Relaxed structures from a DFT study of interstitial C near the interface of SiO2 on 4H-SiC(11-20)

They can include metastable forms and reference structures, such as a clean host or a free molecule. Learned potentials proposed many of the starting structures, and made any amorphous part.

A periodic cell (C81H4O57Si106, charge -1, net moment 1 μB), relaxed in r2SCAN:
248
Lattice="10.6618 0 0 0 10.0772 0 0.455 0.5969 26.1351" pbc="T T T"
C 2.793 2.115 0.531
C 8.074 2.143 0.496
Si 2.776 0.19 0.556
C 4.529 7.112 0.63
C 6.394 9.546 0.601
Si 8.089 0.24 0.695
Si 0.99 2.669 0.743
Si 6.302 2.755 0.749
Si 4.545 5.224 0.689
C 10.023 7.253 0.725
Si 6.321 7.653 0.65
C 1.056 9.549 0.715
C 0.907 4.565 0.755
C 6.312 4.628 0.794
Si 9.895 5.383 0.77
Si 1.15 7.703 0.866
Si 5.416 0.18 2.142
Si 3.668 2.706 2.131
Si 8.987 2.76 2.119
C 3.645 9.647 2.107
Si 0.09 0.205 2.188
C 0.085 2.088 2.226
C 5.429 2.069 2.231
C 3.662 4.591 2.204
C 9.001 4.651 2.25
C 7.244 7.137 2.208
Si 3.696 7.747 2.222
Si 9.018 7.801 2.224
C 8.979 9.689 2.206
Si 1.887 5.196 2.269
Si 7.222 5.253 2.296
C 1.957 7.068 2.347
Si 2.772 0.2 3.641
Si 8.077 0.224 3.739
C 2.766 2.095 3.654
C 8.09 2.117 3.693
C 4.589 7.14 3.745
C 0.988 9.645 3.717
C 6.315 9.649 3.712
Si 0.98 2.709 3.764
Si 6.312 2.709 3.773
C 0.993 4.592 3.797
C 6.323 4.6 3.795
Si 4.56 5.25 3.753
Si 9.884 5.24 3.797
C 9.888 7.144 3.77
Si 1.01 7.754 3.806
Si 6.352 7.766 3.759
C 3.65 9.63 5.148
Si 3.65 2.773 5.202
Si 5.415 0.2 5.296
Si 10.711 0.194 5.259
C 5.426 2.093 5.313
C 10.724 2.087 5.275
Si 8.973 2.719 5.272
C 3.68 4.642 5.272
C 8.99 4.608 5.32
Si 1.894 5.236 5.325
Si 7.212 5.228 5.334
C 1.899 7.128 5.323
C 7.223 7.123 5.303
Si 3.673 7.749 5.297
Si 8.992 7.755 5.311
C 8.95 9.643 5.27
Si 2.598 0.345 6.466
C 2.657 2.227 6.601
Si 8.111 0.183 6.848
C 8.122 2.078 6.831
Si 0.95 2.766 6.802
C 4.565 7.116 6.842
C 9.894 7.133 6.846
C 0.939 9.627 6.768
Si 6.337 2.691 6.877
C 0.984 4.633 6.856
C 6.342 4.584 6.869
Si 4.552 5.19 6.87
Si 9.885 5.244 6.86
Si 1.023 7.744 6.858
Si 6.339 7.736 6.857
C 6.324 9.62 6.852
C 3.494 0.395 7.935
Si 3.648 2.323 8.297
C 5.545 2.048 8.44
C 0.153 2.081 8.391
Si 9.027 2.687 8.391
C 3.688 4.498 8.384
C 9.024 4.58 8.396
Si 1.942 5.178 8.398
Si 7.244 5.202 8.408
C 1.925 7.1 8.394
C 7.252 7.103 8.391
Si 9.029 7.739 8.398
C 9.039 9.628 8.389
Si 0.17 10.265 8.377
Si 3.731 7.644 8.452
Si 5.567 10.234 8.487
C 3.907 9.434 8.806
Si 4.592 5.124 9.925
Si 9.938 5.196 9.929
C 9.94 7.095 9.93
Si 1.058 7.716 9.938
C 1.056 9.606 9.942
C 2.802 2.016 9.993
C 8.168 2.052 9.952
Si 1.054 2.672 9.962
Si 6.386 2.676 9.968
C 1.051 4.561 9.952
C 6.39 4.554 9.96
C 4.631 7.013 9.963
Si 6.394 7.699 9.955
C 6.458 9.587 10.013
Si 8.195 10.235 9.966
Si 2.843 10.205 10.108
C 5.481 2.042 11.521
C 10.811 2.062 11.538
Si 3.698 2.655 11.479
Si 9.046 2.673 11.484
C 3.723 4.528 11.496
C 9.067 4.562 11.476
Si 1.96 5.184 11.488
Si 7.286 5.185 11.487
C 1.958 7.082 11.48
C 7.319 7.079 11.481
Si 3.744 7.673 11.48
Si 9.088 7.716 11.482
C 9.073 9.602 11.5
Si 5.491 10.223 11.521
Si 10.836 10.241 11.502
C 3.727 9.559 11.629
C 2.775 2.005 12.981
C 8.122 2.023 13.02
C 6.414 4.542 13.05
Si 4.632 5.13 13.028
Si 9.987 5.209 12.988
C 4.689 7.003 12.954
C 9.993 7.09 13.03
Si 1.111 7.721 13.035
Si 6.422 7.714 12.99
Si 8.133 10.203 13.025
Si 1.06 2.701 13.089
Si 6.366 2.66 13.072
C 1.116 4.599 13.072
C 1.042 9.597 13.051
C 6.357 9.605 13.055
Si 2.807 10.205 13.111
Si 3.898 7.653 14.448
Si 3.607 2.568 14.493
Si 9.009 2.709 14.46
C 9.075 4.587 14.503
Si 7.325 5.273 14.521
C 7.306 7.131 14.534
C 9.033 9.531 14.512
Si 10.737 10.195 14.542
C 5.399 2.014 14.616
C 10.75 2.013 14.613
C 3.761 4.473 14.62
Si 2.028 5.299 14.62
C 2.111 7.182 14.567
Si 9.062 7.676 14.553
C 3.758 9.495 14.596
Si 5.496 10.193 14.646
H 8.537 9.903 15.415
H 2.923 2.066 15.702
O 4.805 7.214 15.779
O 5.504 2.68 15.931
O 0.999 5.022 15.853
O 6.478 4.982 15.892
Si 10.054 5.287 15.937
O 9.744 6.898 15.883
O 3.137 9.393 15.944
O 6.25 9.427 15.9
O 0.629 9.464 15.895
O 8.471 2.321 15.983
O 0.363 2.401 16.03
Si 5.022 4.275 16.011
Si 6.339 7.776 16.003
Si 1.818 8.369 16.004
Si 9.703 2.781 16.96
O 9.634 4.401 17.247
O 4.373 4.627 17.439
O 1.626 7.554 17.38
O 6.979 7.427 17.461
O 9.674 2.031 18.359
Si 7.174 8.097 18.929
Si 4.557 4.291 18.994
Si 1.71 7.778 18.969
O 8.602 8.878 18.988
O 5.855 9.019 19.136
O 3.285 8.045 19.227
O 3.973 2.837 19.298
O 6.125 4.315 19.364
O 0.622 8.914 19.375
O 3.753 10.442 19.607
Si 4.408 9.014 19.847
Si 9.312 2.1 19.925
O 3.763 5.348 19.9
O 1.388 6.464 19.867
Si 9.825 9.206 20.019
Si 3.296 1.739 20.236
O 1.698 1.954 20.24
O 7.761 2.439 20.171
O 7.21 7.073 20.172
O 9.683 0.655 20.501
O 10.172 3.207 20.724
Si 6.873 3.687 20.655
Si 2.472 5.694 20.802
Si 0.994 2.958 21.296
O 7.739 4.849 21.349
O 1.777 4.367 21.381
O 9.704 8.381 21.393
O 4.597 8.633 21.405
Si 7.172 6.333 21.608
O 5.783 3.242 21.736
O 3.695 1.777 21.799
O 3.012 6.6 22.036
O 5.648 6.339 22.166
Si 4.407 7.359 22.384
Si 4.977 2.212 22.661
O 0.996 2.295 22.781
O 8.094 6.994 22.758
Si 8.964 8.353 22.823
O 5.879 0.929 22.975
O 7.967 9.585 23.114
Si 7.174 0.674 23.913
O 8.049 2.045 23.905
O 4.408 7.896 23.898
O 4.509 2.931 24.012
O 10.011 3.789 24.01
O 10.111 8.29 23.962
Si 0.831 3.156 24.141
O 2.193 4.054 24.301
O 7.57 4.586 24.416
Si 8.618 3.323 24.728
Si 3.607 3.704 25.09
Si 3.94 8.377 25.357
Si 10.272 9.003 25.397
O 3.83 10.018 25.408
O 6.447 10.488 25.364
O 4.294 5.131 25.494
Si 7.748 5.819 25.491
O 7.434 7.446 25.452
O 0.935 9.98 25.49
O 9.117 10.14 25.502
O 0.728 2.483 25.61
H 5.988 2.916 25.718
O 9.36 5.673 25.659
O 2.45 7.771 25.68
H 1.888 5.563 26.021

A periodic cell (C81H4O57Si106, charge +2), relaxed in r2SCAN:
248
Lattice="10.6618 0 0 0 10.0772 0 0.455 0.5969 26.1351" pbc="T T T"
C 8.104 2.122 0.507
Si 2.8 0.17 0.598
C 2.823 2.088 0.571
C 4.555 7.087 0.642
Si 6.344 7.634 0.633
C 6.416 9.528 0.594
Si 8.117 0.223 0.688
Si 1.021 2.645 0.743
Si 6.333 2.733 0.741
Si 4.576 5.197 0.683
C 10.053 7.232 0.725
C 1.083 9.526 0.74
C 0.935 4.543 0.762
C 6.34 4.606 0.792
Si 9.924 5.365 0.756
Si 1.175 7.683 0.866
Si 5.445 0.159 2.134
Si 9.02 2.74 2.107
Si 0.119 0.187 2.196
C 5.462 2.047 2.241
C 0.119 2.071 2.248
Si 3.699 2.675 2.154
C 3.687 4.56 2.213
C 7.273 7.117 2.202
Si 3.722 7.725 2.217
Si 9.049 7.783 2.204
C 3.672 9.625 2.184
C 9.008 9.67 2.216
C 9.031 4.631 2.251
Si 1.917 5.177 2.259
Si 7.254 5.233 2.274
C 1.989 7.047 2.359
Si 2.792 0.172 3.72
Si 8.115 0.206 3.732
C 2.79 2.059 3.722
C 8.133 2.099 3.709
Si 4.584 5.208 3.73
Si 6.383 7.738 3.732
C 6.346 9.62 3.712
Si 1.012 2.698 3.768
Si 6.352 2.686 3.756
C 1.027 4.579 3.804
C 6.353 4.579 3.796
Si 9.919 5.223 3.777
C 4.608 7.111 3.756
C 9.931 7.125 3.764
Si 1.041 7.737 3.794
C 1.018 9.627 3.754
Si 3.684 2.673 5.248
Si 0.099 0.212 5.268
Si 5.457 0.165 5.264
C 0.129 2.097 5.316
C 5.462 2.054 5.303
Si 9.013 2.703 5.272
C 3.679 4.552 5.266
C 9.039 4.587 5.319
Si 1.913 5.224 5.316
Si 7.273 5.201 5.3
C 7.293 7.1 5.27
Si 3.704 7.731 5.281
Si 9.034 7.75 5.27
C 3.674 9.623 5.31
C 8.995 9.639 5.284
C 1.924 7.122 5.362
Si 4.677 5.105 6.697
C 4.748 6.971 6.681
Si 2.715 0.229 6.784
Si 8.12 0.171 6.833
C 2.791 2.117 6.832
C 8.136 2.056 6.836
Si 6.361 2.639 6.841
Si 9.905 5.229 6.85
C 9.89 7.123 6.842
Si 6.446 7.718 6.794
Si 0.943 7.818 6.792
C 6.33 9.596 6.827
C 0.961 9.68 6.822
Si 1.003 2.728 6.86
C 6.407 4.519 6.853
C 1.038 4.632 6.879
Si 10.754 0.213 8.393
C 5.431 2.03 8.395
C 10.787 2.101 8.408
Si 3.685 2.703 8.376
Si 9.007 2.697 8.386
C 9.035 4.589 8.395
C 3.749 4.764 8.391
Si 7.263 5.186 8.398
Si 1.893 5.288 8.407
Si 4.174 6.884 8.369
C 7.257 7.091 8.383
C 1.83 7.358 8.409
Si 9.023 7.741 8.391
C 3.04 8.191 8.386
C 3.478 9.578 8.385
C 8.996 9.624 8.384
Si 5.412 10.17 8.378
C 2.782 2.12 9.912
C 8.127 2.056 9.93
C 1.041 4.635 9.941
Si 9.908 5.23 9.94
C 9.892 7.123 9.943
C 6.322 9.598 9.927
Si 8.113 10.247 9.93
Si 2.704 0.233 9.975
Si 6.354 2.642 9.955
Si 0.997 2.733 9.958
C 6.409 4.522 9.951
Si 6.447 7.719 9.966
Si 0.939 7.823 10.017
C 0.951 9.689 9.968
Si 4.676 5.112 10.081
C 4.745 6.975 10.058
C 3.659 9.616 11.444
C 5.441 2.062 11.498
C 10.772 2.119 11.527
Si 3.666 2.675 11.483
Si 8.997 2.702 11.485
C 3.687 4.546 11.518
C 9.05 4.588 11.473
Si 1.926 5.233 11.507
Si 7.281 5.2 11.503
C 1.924 7.129 11.455
C 7.309 7.1 11.489
Si 3.702 7.722 11.46
Si 9.052 7.751 11.513
C 8.983 9.636 11.479
Si 5.431 10.25 11.48
Si 10.744 10.303 11.521
C 2.729 2.037 12.941
C 4.638 7.048 12.93
C 8.081 2.059 13.011
C 6.378 4.578 13.04
Si 9.955 5.243 13.005
C 9.962 7.126 13.033
Si 6.38 7.743 12.992
C 0.983 9.637 13.029
C 6.288 9.633 13.008
Si 2.751 10.239 13.022
Si 8.065 10.239 13.021
Si 1.015 2.744 13.097
Si 6.329 2.693 13.07
C 1.087 4.64 13.069
Si 4.598 5.167 13.065
Si 1.071 7.761 13.051
Si 3.851 7.691 14.441
Si 3.564 2.599 14.479
Si 8.969 2.744 14.471
C 9.037 4.622 14.5
Si 7.289 5.308 14.532
C 7.257 7.166 14.529
C 3.711 9.531 14.506
C 8.975 9.57 14.494
C 5.352 2.045 14.593
C 10.715 2.051 14.613
C 3.721 4.504 14.625
Si 1.992 5.339 14.638
C 2.071 7.218 14.555
Si 9.016 7.713 14.569
Si 5.438 10.227 14.616
Si 10.685 10.232 14.55
H 8.485 9.947 15.401
H 2.852 2.078 15.66
O 0.955 5.057 15.85
O 4.756 7.265 15.761
O 3.046 9.49 15.825
O 5.455 2.691 15.907
O 6.433 5.001 15.882
O 9.7 6.93 15.879
O 0.548 9.47 15.889
O 6.194 9.468 15.857
O 8.434 2.347 15.979
O 0.322 2.441 16.017
Si 4.985 4.287 16.039
Si 10.011 5.319 15.956
Si 6.292 7.822 16.015
Si 1.772 8.413 16.001
Si 9.663 2.802 16.979
O 9.584 4.425 17.244
O 6.95 7.473 17.448
O 1.649 7.589 17.364
O 4.344 4.63 17.457
O 9.656 2.046 18.362
Si 7.172 8.119 18.943
Si 4.549 4.269 19.02
Si 1.735 7.777 18.973
O 8.616 8.866 18.973
O 5.86 9.05 19.143
O 3.319 8.012 19.209
O 3.999 2.794 19.277
O 6.121 4.309 19.363
O 0.64 8.911 19.36
O 3.696 10.412 19.611
Si 9.302 2.091 19.942
O 3.746 5.301 19.935
O 1.399 6.458 19.853
Si 4.408 9.011 19.852
Si 9.841 9.194 20.009
Si 3.29 1.728 20.234
O 1.701 1.99 20.234
O 7.75 2.424 20.177
O 7.203 7.078 20.168
O 9.691 0.642 20.489
O 10.157 3.194 20.747
Si 6.872 3.682 20.657
Si 2.457 5.69 20.823
Si 0.985 2.964 21.307
O 7.744 4.846 21.339
O 1.736 4.387 21.428
O 9.723 8.366 21.382
O 4.601 8.633 21.41
Si 7.179 6.33 21.603
O 3.705 1.768 21.794
O 5.791 3.246 21.755
O 3.013 6.606 22.045
O 5.658 6.337 22.173
Si 4.414 7.354 22.379
Si 4.99 2.192 22.653
O 1.011 2.273 22.787
O 8.112 6.976 22.759
Si 8.989 8.33 22.811
O 5.897 0.908 22.966
O 7.997 9.562 23.128
Si 7.189 0.651 23.895
O 8.075 2.015 23.916
O 4.429 7.892 23.904
O 4.532 2.874 24.037
O 10.043 3.773 24.037
O 10.141 8.268 23.958
Si 0.857 3.121 24.147
O 2.218 4.017 24.338
O 7.588 4.556 24.42
Si 8.643 3.299 24.713
Si 3.639 3.666 25.096
O 7.453 7.425 25.45
Si 3.967 8.358 25.357
Si 10.309 8.983 25.381
O 6.474 10.471 25.365
O 4.32 5.095 25.51
Si 7.772 5.801 25.47
O 0.98 9.954 25.513
O 3.875 9.997 25.474
O 9.16 10.118 25.518
O 0.754 2.451 25.63
H 6.01 2.879 25.724
O 9.38 5.659 25.662
O 2.482 7.745 25.699
H 1.917 5.533 26.024

A periodic cell (C81H4O57Si106, charge -1, net moment 1 μB), relaxed in r2SCAN:
248
Lattice="10.6618 0 0 0 10.0772 0 0.455 0.5969 26.1351" pbc="T T T"
C 2.837 2.106 0.546
C 8.12 2.138 0.495
Si 2.823 0.181 0.571
C 4.57 7.104 0.635
Si 6.363 7.648 0.645
C 6.44 9.543 0.591
Si 8.139 0.235 0.69
Si 6.347 2.751 0.746
Si 4.586 5.215 0.695
C 10.066 7.246 0.723
C 1.105 9.539 0.725
Si 1.034 2.66 0.751
C 0.949 4.556 0.758
C 6.353 4.622 0.791
Si 9.936 5.376 0.769
Si 1.192 7.694 0.873
Si 5.469 0.176 2.132
Si 3.713 2.698 2.146
Si 9.035 2.754 2.118
C 3.698 9.642 2.123
Si 0.144 0.196 2.2
C 0.133 2.079 2.236
C 5.477 2.064 2.227
C 3.702 4.582 2.211
C 9.041 4.645 2.248
C 7.286 7.132 2.202
Si 3.738 7.74 2.231
Si 9.062 7.795 2.221
C 9.034 9.682 2.2
Si 1.928 5.188 2.275
Si 7.263 5.248 2.292
C 1.999 7.059 2.355
Si 2.826 0.191 3.666
Si 8.151 0.219 3.736
C 2.814 2.087 3.677
C 8.143 2.113 3.692
C 1.052 9.634 3.73
C 6.381 9.646 3.691
Si 1.031 2.701 3.772
Si 6.361 2.706 3.765
C 1.03 4.584 3.8
C 6.361 4.598 3.79
Si 4.595 5.238 3.763
Si 9.923 5.236 3.795
C 4.628 7.131 3.756
C 9.929 7.137 3.768
Si 1.052 7.744 3.815
Si 6.393 7.763 3.751
Si 3.692 2.75 5.234
C 3.709 9.624 5.169
Si 0.162 0.185 5.29
Si 5.485 0.194 5.259
C 0.129 2.074 5.287
C 5.475 2.093 5.301
Si 9.033 2.716 5.267
C 3.705 4.625 5.286
C 9.025 4.606 5.314
Si 1.92 5.223 5.336
Si 7.249 5.242 5.319
C 1.926 7.119 5.341
C 7.259 7.132 5.294
Si 3.705 7.745 5.306
Si 9.035 7.755 5.308
C 9.057 9.641 5.265
Si 2.799 0.313 6.606
C 2.732 2.178 6.675
Si 8.184 0.184 6.806
C 8.165 2.082 6.807
Si 0.999 2.73 6.824
Si 6.397 2.745 6.834
C 6.367 4.62 6.844
Si 6.359 7.742 6.846
C 1.067 9.633 6.848
C 6.439 9.621 6.767
C 1.002 4.595 6.856
Si 4.564 5.189 6.88
Si 9.906 5.233 6.862
C 4.571 7.124 6.864
C 9.912 7.131 6.852
Si 1.047 7.732 6.884
C 3.88 0.307 8.014
Si 5.643 0.304 8.274
Si 3.698 2.308 8.345
C 10.806 2.071 8.399
C 5.622 2.168 8.384
Si 9.026 2.689 8.384
C 3.683 4.492 8.398
C 9.017 4.58 8.392
Si 1.916 5.133 8.415
Si 7.24 5.215 8.403
C 1.86 7.02 8.422
C 7.241 7.111 8.386
Si 9.017 7.737 8.395
C 9.025 9.627 8.381
Si 0.152 10.255 8.407
Si 3.647 7.566 8.464
C 3.448 9.296 8.837
C 8.143 2.058 9.943
Si 4.566 5.122 9.937
Si 9.903 5.192 9.936
C 9.887 7.085 9.942
Si 6.329 7.717 9.918
C 6.307 9.62 9.897
Si 8.111 10.242 9.931
C 2.747 1.982 9.986
Si 1.01 2.663 9.977
Si 6.382 2.714 9.953
C 1.011 4.543 9.968
C 6.371 4.58 9.959
C 4.588 7.004 9.972
Si 0.995 7.697 9.955
C 0.9 9.59 10.014
Si 2.657 10.175 10.174
C 5.436 2.058 11.489
Si 3.645 2.646 11.468
Si 8.995 2.68 11.489
C 3.676 4.521 11.496
C 9.018 4.569 11.479
Si 1.915 5.18 11.496
Si 7.24 5.208 11.485
C 1.905 7.08 11.49
C 7.25 7.104 11.464
Si 3.689 7.675 11.48
Si 9.018 7.722 11.48
C 8.949 9.606 11.495
Si 5.408 10.243 11.471
Si 10.711 10.241 11.532
C 10.752 2.061 11.551
C 3.654 9.565 11.629
C 2.719 2.009 12.977
C 8.062 2.031 13.021
C 6.361 4.553 13.043
Si 4.577 5.133 13.03
Si 9.933 5.215 12.99
C 4.625 7.007 12.957
C 9.929 7.097 13.028
Si 1.049 7.725 13.04
Si 6.354 7.726 12.977
C 6.269 9.616 13.021
Si 8.043 10.21 13.023
Si 1.002 2.703 13.094
Si 6.309 2.67 13.055
C 1.063 4.602 13.079
C 0.961 9.6 13.061
Si 2.734 10.211 13.113
Si 3.549 2.576 14.488
Si 8.95 2.714 14.465
C 9.018 4.594 14.504
Si 7.268 5.283 14.516
C 7.242 7.142 14.522
Si 3.835 7.659 14.451
Si 8.998 7.685 14.549
C 8.957 9.541 14.508
C 5.339 2.023 14.596
C 10.693 2.017 14.618
C 3.706 4.479 14.624
Si 1.971 5.305 14.625
C 2.049 7.187 14.571
C 3.684 9.503 14.594
Si 5.42 10.203 14.621
Si 10.665 10.197 14.554
H 8.458 9.909 15.411
H 2.871 2.07 15.699
O 4.747 7.229 15.782
O 5.464 2.686 15.911
O 0.939 5.032 15.858
O 6.424 4.995 15.89
Si 9.994 5.296 15.938
O 9.68 6.907 15.88
O 3.064 9.406 15.941
O 6.187 9.442 15.87
O 0.551 9.455 15.906
O 8.423 2.327 15.993
O 0.314 2.412 16.029
Si 4.974 4.277 16.009
Si 6.282 7.793 15.993
Si 1.753 8.371 16.008
Si 9.657 2.792 16.965
O 9.577 4.411 17.25
O 4.34 4.616 17.447
O 6.944 7.459 17.447
O 1.593 7.55 17.384
O 9.657 2.045 18.365
Si 7.167 8.114 18.92
Si 4.55 4.281 18.999
Si 1.712 7.779 18.97
O 8.606 8.877 18.977
O 5.854 9.044 19.143
O 3.295 8.027 19.206
O 4.003 2.812 19.304
O 6.12 4.327 19.36
O 0.632 8.925 19.374
O 3.712 10.424 19.612
Si 4.4 9.01 19.842
Si 9.303 2.102 19.933
O 3.745 5.322 19.913
O 1.388 6.474 19.883
Si 9.83 9.205 20.011
Si 3.301 1.733 20.245
O 1.708 1.978 20.247
O 7.753 2.443 20.177
O 7.208 7.084 20.16
O 9.676 0.652 20.497
O 10.166 3.197 20.744
Si 6.87 3.699 20.651
Si 2.465 5.695 20.818
Si 0.992 2.962 21.311
O 7.748 4.86 21.334
O 1.752 4.382 21.408
O 9.722 8.377 21.384
O 4.589 8.63 21.401
Si 7.184 6.345 21.598
O 5.784 3.262 21.74
O 3.719 1.763 21.803
O 3.022 6.597 22.047
O 5.661 6.344 22.16
Si 4.418 7.358 22.385
Si 5.002 2.209 22.66
O 8.111 6.998 22.748
O 1.02 2.285 22.789
Si 8.993 8.35 22.819
O 5.922 0.935 22.961
O 8.004 9.587 23.111
Si 7.213 0.678 23.904
O 8.094 2.046 23.9
O 4.437 7.896 23.899
O 4.542 2.909 24.024
O 10.056 3.79 24.02
O 10.145 8.285 23.957
Si 0.871 3.146 24.151
O 2.235 4.04 24.309
O 7.612 4.583 24.413
Si 8.66 3.322 24.728
Si 3.648 3.691 25.102
O 7.471 7.441 25.446
Si 3.98 8.371 25.363
Si 10.318 8.997 25.393
O 3.877 10.011 25.422
O 6.492 10.489 25.357
O 4.335 5.119 25.501
Si 7.787 5.816 25.488
O 0.982 9.973 25.498
O 9.166 10.136 25.496
O 0.77 2.474 25.62
H 6.035 2.913 25.712
O 9.398 5.671 25.66
O 2.491 7.762 25.686
H 1.932 5.553 26.026

A periodic cell (C81H4O57Si106), relaxed in r2SCAN:
248
Lattice="10.6618 0 0 0 10.0772 0 0.455 0.5969 26.1351" pbc="T T T"
C 2.835 2.099 0.548
C 8.118 2.132 0.495
Si 2.82 0.175 0.568
C 4.567 7.097 0.635
Si 6.359 7.642 0.64
C 6.437 9.537 0.587
Si 8.136 0.23 0.685
Si 1.032 2.654 0.745
Si 6.345 2.744 0.74
Si 4.585 5.208 0.69
C 10.064 7.239 0.722
C 1.102 9.532 0.724
C 0.947 4.55 0.757
C 6.351 4.615 0.789
Si 9.934 5.37 0.763
Si 1.19 7.688 0.867
Si 5.468 0.17 2.125
Si 3.712 2.691 2.142
Si 9.033 2.748 2.11
C 3.696 9.634 2.128
Si 0.14 0.191 2.192
C 0.131 2.074 2.236
C 5.475 2.058 2.227
C 3.699 4.575 2.212
C 9.039 4.639 2.246
C 7.283 7.126 2.201
Si 3.735 7.731 2.224
Si 9.06 7.789 2.214
C 9.031 9.676 2.2
Si 1.925 5.181 2.268
Si 7.261 5.242 2.284
C 1.997 7.053 2.353
Si 2.821 0.185 3.659
Si 8.148 0.215 3.729
C 2.811 2.08 3.683
C 8.143 2.107 3.693
Si 6.392 7.754 3.744
C 1.048 9.628 3.731
C 6.378 9.638 3.691
Si 1.026 2.697 3.767
Si 6.361 2.701 3.757
C 1.028 4.579 3.8
C 6.36 4.591 3.79
Si 4.593 5.227 3.757
Si 9.92 5.23 3.789
C 4.625 7.121 3.755
C 9.926 7.132 3.767
Si 1.048 7.737 3.806
Si 5.487 0.19 5.247
Si 3.694 2.739 5.231
C 3.713 9.614 5.175
Si 0.152 0.183 5.28
C 0.128 2.072 5.291
C 5.474 2.085 5.299
Si 9.029 2.712 5.263
C 3.701 4.614 5.289
C 9.024 4.601 5.315
Si 1.917 5.217 5.329
Si 7.247 5.233 5.315
C 1.925 7.114 5.338
C 7.257 7.124 5.295
Si 3.703 7.731 5.293
Si 9.033 7.747 5.303
C 9.047 9.636 5.268
Si 2.783 0.296 6.575
C 2.738 2.156 6.694
Si 8.182 0.184 6.806
C 8.159 2.079 6.811
Si 0.994 2.725 6.829
Si 6.391 2.736 6.827
C 6.364 4.611 6.848
Si 6.364 7.73 6.841
C 1.062 9.629 6.843
C 6.423 9.614 6.772
C 1.007 4.594 6.859
Si 4.565 5.179 6.874
Si 9.904 5.228 6.858
C 4.573 7.119 6.858
C 9.911 7.127 6.851
Si 1.039 7.728 6.87
C 3.842 0.338 8.062
Si 5.672 0.289 8.285
C 5.599 2.148 8.386
C 10.804 2.075 8.404
Si 3.684 2.346 8.365
Si 9.022 2.692 8.385
C 3.682 4.495 8.4
C 9.017 4.582 8.393
Si 1.916 5.142 8.414
Si 7.241 5.213 8.402
C 1.868 7.05 8.42
C 7.243 7.11 8.386
Si 3.658 7.554 8.443
Si 9.02 7.735 8.393
C 9.025 9.628 8.38
Si 0.147 10.262 8.401
C 3.454 9.345 8.815
C 8.138 2.063 9.944
Si 4.566 5.133 9.938
Si 9.901 5.197 9.938
C 9.89 7.091 9.94
Si 6.345 7.716 9.923
C 6.311 9.619 9.904
Si 8.12 10.247 9.934
C 2.743 2.003 10.002
Si 1.001 2.678 9.983
Si 6.375 2.712 9.962
C 1.013 4.559 9.966
C 6.366 4.583 9.955
C 4.587 7.036 9.964
Si 0.996 7.7 9.963
C 0.915 9.595 10.001
Si 2.648 10.212 10.21
C 5.436 2.065 11.494
Si 3.648 2.665 11.484
Si 8.994 2.687 11.494
C 3.68 4.54 11.497
C 9.019 4.575 11.479
Si 1.915 5.19 11.502
Si 7.241 5.21 11.489
C 1.908 7.089 11.491
C 7.254 7.107 11.465
Si 3.689 7.68 11.489
Si 9.023 7.725 11.485
C 8.957 9.61 11.492
Si 5.419 10.254 11.485
Si 10.718 10.251 11.534
C 10.752 2.07 11.551
C 3.664 9.572 11.62
C 2.722 2.021 12.982
C 8.065 2.039 13.022
C 6.364 4.561 13.045
Si 4.582 5.142 13.039
Si 9.935 5.221 12.996
C 4.63 7.017 12.956
C 9.933 7.105 13.028
Si 1.052 7.732 13.047
Si 6.361 7.731 12.983
C 6.277 9.623 13.022
Si 8.051 10.219 13.028
Si 1.003 2.713 13.102
Si 6.314 2.679 13.065
C 1.066 4.61 13.079
C 0.968 9.609 13.058
Si 2.739 10.223 13.117
Si 3.554 2.586 14.499
Si 8.954 2.722 14.471
C 9.022 4.601 14.505
Si 7.273 5.29 14.522
C 7.246 7.149 14.524
Si 3.839 7.666 14.455
C 8.963 9.547 14.508
C 5.344 2.03 14.601
C 10.697 2.025 14.622
C 3.71 4.488 14.627
Si 1.975 5.313 14.632
C 2.053 7.195 14.571
Si 9.002 7.691 14.556
C 3.692 9.51 14.59
Si 5.427 10.211 14.629
Si 10.67 10.206 14.559
H 8.466 9.917 15.412
H 2.871 2.075 15.704
O 4.752 7.236 15.78
O 5.463 2.692 15.914
O 0.942 5.037 15.858
O 6.428 5 15.89
Si 9.997 5.301 15.946
O 9.686 6.913 15.879
O 3.067 9.417 15.93
O 6.194 9.447 15.871
O 0.557 9.461 15.904
O 8.424 2.332 15.992
O 0.314 2.419 16.03
Si 4.977 4.285 16.021
Si 6.287 7.798 16.002
Si 1.759 8.378 16.015
Si 9.657 2.794 16.973
O 9.577 4.414 17.25
O 6.949 7.46 17.449
O 1.603 7.553 17.384
O 4.34 4.623 17.453
O 9.656 2.042 18.367
Si 7.169 8.114 18.928
Si 4.55 4.272 19.007
Si 1.717 7.772 18.976
O 8.609 8.874 18.976
O 5.854 9.042 19.141
O 3.302 8.013 19.207
O 4.011 2.796 19.288
O 6.121 4.321 19.362
O 0.635 8.918 19.373
O 3.699 10.412 19.613
Si 4.401 9.004 19.845
Si 9.302 2.095 19.939
O 3.74 5.302 19.925
O 1.389 6.465 19.88
Si 9.833 9.199 20.011
Si 3.299 1.728 20.238
O 1.709 1.986 20.238
O 7.751 2.433 20.178
O 7.208 7.082 20.163
O 9.682 0.646 20.497
O 10.163 3.192 20.747
Si 6.872 3.692 20.653
Si 2.46 5.688 20.825
Si 0.99 2.96 21.31
O 7.751 4.854 21.332
O 1.742 4.382 21.423
O 9.72 8.367 21.382
O 4.595 8.626 21.402
Si 7.184 6.337 21.598
O 5.788 3.258 21.746
O 3.717 1.765 21.796
O 3.02 6.596 22.048
O 5.661 6.335 22.16
Si 4.419 7.351 22.382
Si 5 2.202 22.655
O 1.02 2.274 22.788
O 8.11 6.988 22.753
Si 8.992 8.34 22.816
O 5.916 0.925 22.959
O 8.004 9.577 23.114
Si 7.207 0.668 23.897
O 8.09 2.035 23.901
O 4.441 7.888 23.9
O 4.54 2.896 24.026
O 10.055 3.783 24.022
O 10.145 8.276 23.955
Si 0.869 3.135 24.146
O 2.231 4.031 24.315
O 7.607 4.573 24.413
Si 8.657 3.313 24.719
Si 3.647 3.683 25.096
O 7.469 7.435 25.447
Si 3.979 8.363 25.358
Si 10.318 8.99 25.387
O 3.879 10.003 25.427
O 6.489 10.482 25.356
O 4.331 5.111 25.503
Si 7.785 5.809 25.48
O 0.984 9.964 25.499
O 9.168 10.129 25.499
O 0.767 2.464 25.62
H 6.03 2.9 25.712
O 9.395 5.665 25.658
O 2.491 7.753 25.687
H 1.929 5.545 26.023
